Relaxed structures: F-43m GaN(110) on P-3m1 SrMg2Bi2(10-11)

6 cells of GaN(110) on 2 of SrMg2Bi2(10-11), with [1-10] along [2-1-1-3]; the film is strained by +4.7% and −4.3% in the plane and −0.6% along its normal. The learned potential PET-MAD placed the film on the substrate, for up to three pairs of terminations. DFT then relaxed up to 6 Å on each side of the interface, with the rest of the substrate held and the rest of the film rigid, and the same atoms of each slab alone.

The strained slab of F-43m GaN(110) alone (72 Ga and 72 N atoms), relaxed in r2SCAN+rVV10:
144
Lattice="2.3979 8.9598 0 -9.5916 0 0 0 0 30.72" pbc="T T F"
N -4.02 1.44 6.669
N -8.416 2.933 6.669
N -3.221 4.426 6.669
N -7.617 5.92 6.669
N -2.421 7.413 6.669
N -6.817 8.906 6.669
Ga -7.899 1.19 6.909
Ga -2.704 2.683 6.908
Ga -7.1 4.177 6.909
Ga -1.905 5.67 6.909
Ga -6.301 7.163 6.909
Ga -1.105 8.656 6.909
Ga -0.713 0.365 8.211
Ga -5.109 1.858 8.211
Ga 0.087 3.351 8.211
Ga -4.309 4.845 8.211
Ga 0.886 6.338 8.211
Ga -3.51 7.831 8.211
N -6.615 0.692 8.254
N -1.419 2.186 8.254
N -5.816 3.679 8.254
N -0.62 5.172 8.254
N -5.016 6.665 8.254
N 0.179 8.159 8.254
N -4.033 1.446 9.835
N -8.429 2.939 9.835
N -3.234 4.432 9.835
N -7.63 5.925 9.835
N -2.434 7.419 9.835
N -6.831 8.912 9.835
Ga -7.701 1.112 9.857
Ga -2.506 2.605 9.857
Ga -6.902 4.098 9.857
Ga -1.706 5.592 9.857
Ga -6.102 7.085 9.857
Ga -0.907 8.578 9.857
Ga -0.7 0.362 11.408
N -6.624 0.695 11.416
Ga -5.096 1.855 11.408
N -1.428 2.188 11.416
Ga 0.1 3.348 11.408
N -5.824 3.681 11.416
Ga -4.297 4.841 11.408
N -0.629 5.175 11.416
Ga 0.899 6.335 11.408
N -5.025 6.668 11.416
Ga -3.497 7.828 11.408
N 0.171 8.161 11.416
Ga -7.697 1.108 12.987
N -4.029 1.444 12.987
Ga -2.501 2.601 12.987
N -8.425 2.937 12.987
Ga -6.898 4.094 12.987
N -3.229 4.43 12.987
Ga -1.702 5.588 12.987
N -7.626 5.923 12.987
Ga -6.098 7.081 12.987
N -2.43 7.417 12.987
Ga -0.903 8.574 12.987
N -6.826 8.91 12.987
Ga -0.703 0.361 14.568
N -6.627 0.697 14.567
Ga -5.099 1.855 14.568
N -1.431 2.19 14.567
Ga 0.096 3.348 14.568
N -5.827 3.684 14.567
Ga -4.3 4.841 14.568
N -0.632 5.177 14.567
Ga 0.896 6.334 14.568
N -5.028 6.67 14.567
Ga -3.501 7.828 14.568
N 0.168 8.163 14.567
Ga -7.697 1.108 16.148
N -4.029 1.444 16.148
Ga -2.501 2.601 16.148
N -8.425 2.937 16.148
Ga -6.898 4.094 16.148
N -3.229 4.43 16.148
Ga -1.702 5.588 16.148
N -7.626 5.923 16.148
Ga -6.098 7.081 16.148
N -2.43 7.417 16.148
Ga -0.903 8.574 16.148
N -6.826 8.91 16.148
Ga -0.703 0.361 17.728
N -6.627 0.697 17.728
Ga -5.099 1.855 17.728
N -1.431 2.19 17.728
Ga 0.096 3.348 17.728
N -5.827 3.684 17.728
Ga -4.3 4.841 17.728
N -0.632 5.177 17.728
Ga 0.896 6.334 17.728
N -5.028 6.67 17.728
Ga -3.501 7.828 17.728
N 0.168 8.163 17.728
Ga -7.697 1.108 19.308
N -4.029 1.444 19.308
Ga -2.501 2.601 19.308
N -8.425 2.937 19.308
Ga -6.898 4.094 19.308
N -3.229 4.43 19.308
Ga -1.702 5.588 19.308
N -7.626 5.923 19.308
Ga -6.098 7.081 19.308
N -2.43 7.417 19.308
Ga -0.903 8.574 19.308
N -6.826 8.91 19.308
Ga -0.713 0.366 20.859
N -6.636 0.701 20.89
Ga -5.109 1.859 20.859
N -1.441 2.194 20.89
Ga 0.086 3.352 20.859
N -5.837 3.687 20.89
Ga -4.31 4.846 20.859
N -0.641 5.181 20.89
Ga 0.886 6.339 20.859
N -5.038 6.674 20.89
Ga -3.511 7.832 20.859
N 0.158 8.167 20.89
Ga -7.712 1.113 22.512
N -4.023 1.444 22.465
Ga -2.517 2.606 22.512
N -8.419 2.937 22.465
Ga -6.913 4.1 22.512
N -3.224 4.43 22.465
Ga -1.717 5.593 22.512
N -7.62 5.924 22.465
Ga -6.114 7.086 22.512
N -2.425 7.417 22.465
Ga -0.918 8.579 22.512
N -6.821 8.91 22.465
Ga -0.908 0.452 23.804
Ga -5.304 1.945 23.804
Ga -0.109 3.439 23.804
Ga -4.505 4.932 23.804
Ga 0.69 6.425 23.804
Ga -3.706 7.918 23.804
N -6.617 0.701 24.051
N -1.422 2.195 24.051
N -5.818 3.688 24.051
N -0.623 5.181 24.051
N -5.019 6.674 24.051
N 0.177 8.168 24.051
